Relaxed surfaces of CeFe4Al8 (I4/mmm)

Miller indices refer to the conventional cell with roughly a = 8.8 Å, c = 5.0 Å. A slab's termination, or an adsorbate's site, needn't be the most stable one. Unless it was free, the lattice is the bulk crystal's, which may come from another functional.

A (100) slab (24 Al, 3 Ce and 12 Fe atoms, net moment 1.4 μB), relaxed in r2SCAN with the first 13 atoms held:
39
Lattice="4.9819 0 0 0 8.7994 0 0 0 27.4175" pbc="T T F"
Al 2.491 4.401 12.19
Al 2.491 0.007 12.789
Fe 1.245 2.205 13.026
Fe 3.736 2.205 13.026
Fe 1.245 6.605 13.026
Fe 3.736 6.605 13.026
Al 0 4.404 13.263
Al 0 0.009 13.863
Al 2.491 1.374 15.224
Al 0 2.447 15.224
Ce 2.491 4.411 15.226
Al 0 6.374 15.228
Al 2.491 7.447 15.228
Al 0 0.003 7.818
Al 0 4.394 8.303
Al 2.491 -0.001 8.729
Fe 1.18 2.162 8.693
Fe 3.802 2.162 8.693
Fe 1.18 6.633 8.683
Fe 3.802 6.633 8.683
Al 2.491 4.397 9.253
Al 2.491 1.954 10.82
Al 0 3.051 10.849
Al 0 5.756 10.85
Al 2.491 6.848 10.815
Ce 0 0.006 10.856
Al 0 0.008 16.634
Al 0 4.413 17.141
Fe 1.253 2.212 17.419
Fe 3.729 2.212 17.419
Fe 1.255 6.61 17.411
Fe 3.727 6.61 17.411
Al 2.491 0.011 17.715
Al 2.491 4.416 18.278
Al 0 3.109 19.545
Al 0 5.732 19.532
Al 2.491 1.986 19.677
Al 2.491 6.854 19.66
Ce 0 0.024 19.75

A (101) slab (24 Al, 3 Ce and 12 Fe atoms, net moment 1.5 μB), relaxed in r2SCAN with the first 13 atoms held:
39
Lattice="6.6951 0 0 -0.9268 6.645 0 0 0 27.3862" pbc="T T F"
Al 4.483 1.929 12.125
Al 1.063 4.906 12.421
Fe 2.421 0.804 13.092
Al 0.359 2.288 13.092
Fe 5.305 4.127 13.092
Al 3.556 5.966 13.093
Al 2.852 3.348 13.764
Al -0.568 6.325 14.06
Fe 1.494 1.609 15.26
Ce 4.842 1.609 15.26
Al 0.136 3.903 15.259
Fe 4.378 4.931 15.26
Al 1.925 5.96 15.261
Al 6.343 0.307 7.879
Al 2.835 3.371 8.34
Al 2.258 0.732 8.655
Al 5.356 4.303 8.657
Fe 0.45 2.48 8.837
Fe 3.382 5.858 8.842
Al 4.696 1.743 9.397
Al 1.194 4.795 9.656
Al 2 2.298 10.937
Fe -0.456 3.327 10.911
Al 3.774 4.338 10.937
Fe 2.415 6.636 10.913
Ce 6.688 0.005 10.973
Al 2.623 3.543 16.475
Al -0.796 6.528 16.769
Al 2.636 0.963 17.413
Fe 0.572 2.433 17.437
Al 5.177 3.883 17.412
Fe 3.442 5.737 17.438
Al 0.984 4.966 18.124
Al 5.202 1.294 18.448
Fe -0.309 3.224 19.544
Fe 2.523 6.49 19.538
Al 1.017 0.882 19.55
Al 5.044 5.494 19.551
Ce 2.991 3.22 19.722

A (111) slab (48 Al, 6 Ce and 24 Fe atoms, net moment 3.7 μB), relaxed in r2SCAN with the first 29 atoms held:
78
Lattice="10.1118 0 0 -2.4733 9.8047 0 0 0 26.6502" pbc="T T F"
Ce 2.592 5.858 11.079
Al 5.015 1.254 11.681
Al 7.649 4.635 11.681
Al 0.481 1.381 11.947
Al 6.417 9 11.947
Fe 0.069 3.885 12.051
Fe 5.125 3.885 12.051
Fe -1.168 8.788 12.051
Fe 3.888 8.788 12.051
Al -0.343 6.39 12.155
Al 1.359 8.575 12.155
Al 2.6 3.135 12.422
Al 5.234 6.517 12.422
Ce 7.657 1.912 13.024
Al 2.603 0.689 13.626
Al 7.607 7.112 13.626
Al 1.371 5.054 13.893
Al 3.073 7.239 13.893
Fe -1.158 4.841 13.997
Fe 3.897 4.841 13.997
Fe -2.395 9.744 13.997
Fe 2.661 9.744 13.997
Al 4.722 2.443 14.101
Al 6.424 4.629 14.101
Al 0.188 2.571 14.367
Al 5.192 8.994 14.367
Ce 0.138 7.771 14.969
Al 2.561 3.166 15.572
Al 5.195 6.547 15.572
Al -0.089 2.937 7.859
Al 4.769 9.172 7.859
Al -1.213 6.896 7.996
Al 0.655 9.294 7.996
Fe 2.431 1.934 8.23
Fe 7.636 1.929 8.205
Al 2.157 4.469 8.204
Al 3.833 6.62 8.204
Fe 6.358 6.975 8.23
Fe 1.308 6.859 8.286
Al 5.129 1.331 8.486
Al 7.602 4.506 8.486
Ce -2.43 9.771 8.889
Al -0.064 5.159 9.74
Al 2.621 8.605 9.74
Al 3.84 3.15 9.959
Al 5.524 5.311 9.959
Fe 1.3 2.937 10.11
Fe 6.379 2.908 10.105
Fe 0.064 7.828 10.092
Fe 5.109 7.825 10.11
Al 7.222 0.53 10.255
Al 8.891 2.673 10.255
Al 2.623 0.631 10.488
Al 7.668 7.107 10.488
Al 6.427 1.146 15.796
Al 8.1 3.292 15.796
Fe 3.895 0.896 15.933
Fe 2.671 5.797 15.933
Fe 7.723 5.809 15.933
Fe 8.951 0.905 15.954
Al 1.365 0.675 16.081
Al 7.318 8.316 16.081
Al 0.1 5.042 16.313
Al 2.774 8.474 16.313
Ce 5.159 3.859 17.063
Al 0.095 2.605 17.518
Al 5.136 9.075 17.518
Fe 1.448 6.75 17.742
Fe 7.741 1.847 17.866
Fe 2.724 1.86 17.858
Fe 6.501 6.708 17.858
Al -1.105 7.003 17.855
Al 0.578 9.164 17.855
Al 2.139 4.342 18.038
Al 3.951 6.668 18.038
Al 5.261 0.97 18.182
Al 7.985 4.466 18.182
Ce -2.367 9.722 18.953

A (211) slab (32 Al, 4 Ce and 16 Fe atoms, net moment 0.8 μB), relaxed in r2SCAN with the first 20 atoms held:
52
Lattice="6.6951 0 0 -2.7803 9.3233 0 0 0 27.837" pbc="T T F"
Al 0.136 5.471 11.946
Al -0.791 8.479 12.056
Al 4.483 0.407 12.158
Al 0.359 1.174 12.847
Fe 1.494 3.44 13.013
Ce 4.842 3.44 13.013
Fe 3.451 8.102 13.013
Al 2.629 5.707 13.178
Al -1.495 6.473 13.867
Al 0.999 7.725 13.97
Al 2.852 1.41 14.08
Fe 5.305 0.499 14.558
Fe 0.567 5.161 14.558
Al -1.718 8.911 15.035
Al 0.136 2.596 15.146
Al 2.629 3.848 15.248
Al 5.2 4.614 15.937
Fe 4.378 2.219 16.103
Fe -0.359 6.881 16.103
Ce 2.988 6.881 16.103
Al 4.426 0.984 7.892
Al 3.924 3.749 8.03
Fe -0.448 2.816 8.446
Fe 1.606 7.722 8.499
Al 2.024 2.101 8.873
Al 1.052 4.948 8.873
Al 3.524 6.196 8.983
Al -0.501 7.018 9.72
Ce -2.752 9.266 9.783
Fe -1.349 4.648 9.883
Fe 0.519 9.32 9.932
Al 4.52 2.231 10.227
Al 0.359 3.011 10.811
Al 2.857 4.275 10.869
Al 1.95 7.27 11.014
Fe 4.39 6.375 11.437
Fe 2.418 1.719 11.493
Al 0.773 9.154 16.296
Al 6.084 0.582 16.993
Al 1.963 1.861 17.083
Al 0.955 4.874 17.168
Fe 3.439 3.982 17.591
Fe -1.275 8.614 17.68
Al -0.868 3.047 18.132
Al -1.663 6.058 18.245
Al 0.783 7.342 18.372
Fe 2.58 5.725 19.012
Fe 0.607 1.056 19.11
Al 3.435 8.084 19.143
Al 1.584 3.394 19.344
Ce 3.795 1.021 19.409
Al 4.148 4.147 20.012
